Relaxed surfaces of Zr3CdO (Cmcm)

Miller indices refer to the conventional cell with roughly a = 3.4 Å, b = 11.7 Å, c = 9.3 Å. A slab's termination, or an adsorbate's site, needn't be the most stable one. Unless it was free, the lattice is the bulk crystal's, which may come from another functional.

A (010) slab (8 Cd, 8 O and 24 Zr atoms), relaxed in r2SCAN:
40
Lattice="3.3822 0 0 0 18.5691 0 0 0 26.6452" pbc="T T F"
Cd 0 16.324 7.188
Cd 1.691 11.583 7.554
Zr 1.691 14.448 8.962
Zr 1.691 18.084 9.015
Zr 1.691 5.159 9.08
Zr 1.691 8.792 9.05
Zr 0 2.332 9.929
Zr 0 11.596 9.957
O 0 9.228 10.414
O 0 13.961 10.364
O 0 18.531 10.421
O 0 4.699 10.454
Zr 0 16.251 10.926
Zr 0 6.96 10.951
Zr 1.691 0.337 11.839
Zr 1.691 13.613 11.813
Zr 1.691 4.316 11.871
Zr 1.691 9.59 11.86
Cd 0 11.617 13.233
Cd 0 2.316 13.267
Cd 1.691 6.952 13.413
Cd 1.691 16.253 13.378
Zr 0 4.957 14.833
Zr 0 8.979 14.786
Zr 0 14.254 14.775
Zr 0 18.233 14.807
Zr 1.691 2.318 15.719
Zr 1.691 11.609 15.695
O 1.691 0.038 16.224
O 1.691 9.341 16.231
O 1.691 13.871 16.192
O 1.691 4.608 16.281
Zr 1.691 6.973 16.688
Zr 1.691 16.237 16.716
Zr 0 0.485 17.63
Zr 0 9.777 17.595
Zr 0 13.41 17.565
Zr 0 4.121 17.684
Cd 0 6.987 19.092
Cd 1.691 2.245 19.457

A (010) slab with H added as an adsorbate (16 Cd, 1 H, 16 O and 48 Zr atoms), relaxed in r2SCAN with the first 44 atoms held:
81
Lattice="6.7645 0 0 0 18.5691 0 0 0 26.6452" pbc="T T F"
Cd 0 16.324 5.938
Cd 3.382 16.324 5.938
Cd 1.691 11.583 6.304
Cd 5.073 11.583 6.304
Zr 1.691 14.448 7.712
Zr 5.073 14.448 7.712
Zr 1.691 5.159 7.83
Zr 5.073 5.159 7.83
Zr 1.691 8.792 7.8
Zr 5.073 8.792 7.8
Zr 1.691 18.084 7.765
Zr 5.073 18.084 7.765
Zr 0 2.332 8.679
Zr 3.382 2.332 8.679
Zr 0 11.596 8.707
Zr 3.382 11.596 8.707
O 0 13.961 9.114
O 3.382 13.961 9.114
O 0 4.699 9.204
O 3.382 4.699 9.204
O 0 9.228 9.164
O 3.382 9.228 9.164
O 0 18.531 9.171
O 3.382 18.531 9.171
Zr 0 6.96 9.701
Zr 3.382 6.96 9.701
Zr 0 16.251 9.676
Zr 3.382 16.251 9.676
Zr 1.691 0.337 10.589
Zr 5.073 0.337 10.589
Zr 1.691 4.316 10.621
Zr 5.073 4.316 10.621
Zr 1.691 9.59 10.61
Zr 5.073 9.59 10.61
Zr 1.691 13.613 10.563
Zr 5.073 13.613 10.563
Cd 0 2.316 12.017
Cd 3.382 2.316 12.017
Cd 0 11.617 11.983
Cd 3.382 11.617 11.983
Cd 1.691 16.253 12.128
Cd 5.073 16.253 12.128
Cd 1.691 6.952 12.163
Cd 5.073 6.952 12.163
Zr 0 8.981 13.527
Zr 3.382 8.981 13.527
Zr 3.393 14.246 13.534
Zr 6.754 14.246 13.534
Zr 3.384 18.236 13.544
Zr 6.763 18.236 13.544
Zr 3.383 4.953 13.582
Zr 6.764 4.953 13.582
Zr 1.691 11.613 14.442
Zr 1.691 2.313 14.477
Zr 5.073 2.313 14.477
Zr 5.073 11.611 14.458
O 1.691 0.041 14.969
O 5.073 0.027 14.968
O 1.691 4.606 15.032
O 5.073 4.607 15.03
O 1.691 9.333 14.967
O 5.073 9.338 14.977
O 5.073 13.844 14.975
O 1.691 13.889 14.954
Zr 1.691 6.97 15.431
Zr 5.073 6.976 15.429
Zr 1.691 16.275 15.403
Zr 5.073 16.236 15.453
Zr 0.006 9.771 16.34
Zr 3.376 9.771 16.34
Zr 3.384 0.463 16.374
Zr 6.763 0.463 16.374
Zr 3.384 4.127 16.432
Zr 6.763 4.127 16.432
Zr 0.058 13.422 16.359
Zr 3.324 13.422 16.359
H 1.691 13.647 17.543
Cd 3.391 6.98 17.83
Cd 6.755 6.98 17.83
Cd 1.691 2.234 18.188
Cd 5.073 2.238 18.191

A (010) slab with H added as an adsorbate (16 Cd, 1 H, 16 O and 48 Zr atoms), relaxed in r2SCAN with the first 44 atoms held:
81
Lattice="6.7645 0 0 0 18.5691 0 0 0 26.6452" pbc="T T F"
Cd 0 16.324 5.938
Cd 3.382 16.324 5.938
Cd 1.691 11.583 6.304
Cd 5.073 11.583 6.304
Zr 1.691 14.448 7.712
Zr 5.073 14.448 7.712
Zr 1.691 5.159 7.83
Zr 5.073 5.159 7.83
Zr 1.691 8.792 7.8
Zr 5.073 8.792 7.8
Zr 1.691 18.084 7.765
Zr 5.073 18.084 7.765
Zr 0 2.332 8.679
Zr 3.382 2.332 8.679
Zr 0 11.596 8.707
Zr 3.382 11.596 8.707
O 0 13.961 9.114
O 3.382 13.961 9.114
O 0 4.699 9.204
O 3.382 4.699 9.204
O 0 9.228 9.164
O 3.382 9.228 9.164
O 0 18.531 9.171
O 3.382 18.531 9.171
Zr 0 6.96 9.701
Zr 3.382 6.96 9.701
Zr 0 16.251 9.676
Zr 3.382 16.251 9.676
Zr 1.691 0.337 10.589
Zr 5.073 0.337 10.589
Zr 1.691 4.316 10.621
Zr 5.073 4.316 10.621
Zr 1.691 9.59 10.61
Zr 5.073 9.59 10.61
Zr 1.691 13.613 10.563
Zr 5.073 13.613 10.563
Cd 0 2.316 12.017
Cd 3.382 2.316 12.017
Cd 0 11.617 11.983
Cd 3.382 11.617 11.983
Cd 1.691 16.253 12.128
Cd 5.073 16.253 12.128
Cd 1.691 6.952 12.163
Cd 5.073 6.952 12.163
Zr 0.002 8.982 13.532
Zr 3.38 8.982 13.532
Zr 0.002 14.248 13.514
Zr 3.38 14.249 13.514
Zr 3.399 18.233 13.542
Zr 6.748 18.233 13.542
Zr 0.001 4.949 13.578
Zr 3.381 4.949 13.578
Zr 1.691 11.619 14.441
Zr 5.073 11.613 14.438
Zr 1.691 2.308 14.521
Zr 5.074 2.323 14.508
O 1.691 0.02 14.892
O 1.691 13.89 14.927
O 5.073 13.856 14.941
O 5.073 0.045 15.019
O 1.691 4.624 15.026
O 5.073 4.629 15.027
O 5.073 9.35 14.976
O 1.691 9.353 14.977
Zr 1.691 6.986 15.425
Zr 5.073 6.987 15.433
Zr 5.073 16.218 15.424
Zr 1.691 16.228 15.498
Zr 0.001 9.795 16.341
Zr 3.381 9.795 16.34
Zr 0.009 13.421 16.312
Zr 3.374 13.421 16.312
Zr 0.041 0.362 16.389
Zr 3.342 0.364 16.391
Zr 3.383 4.18 16.437
Zr 6.763 4.184 16.436
H 1.691 17.757 17.115
Cd 0.004 7.021 17.836
Cd 3.378 7.019 17.835
Cd 5.075 2.211 18.097
Cd 1.689 2.345 18.137
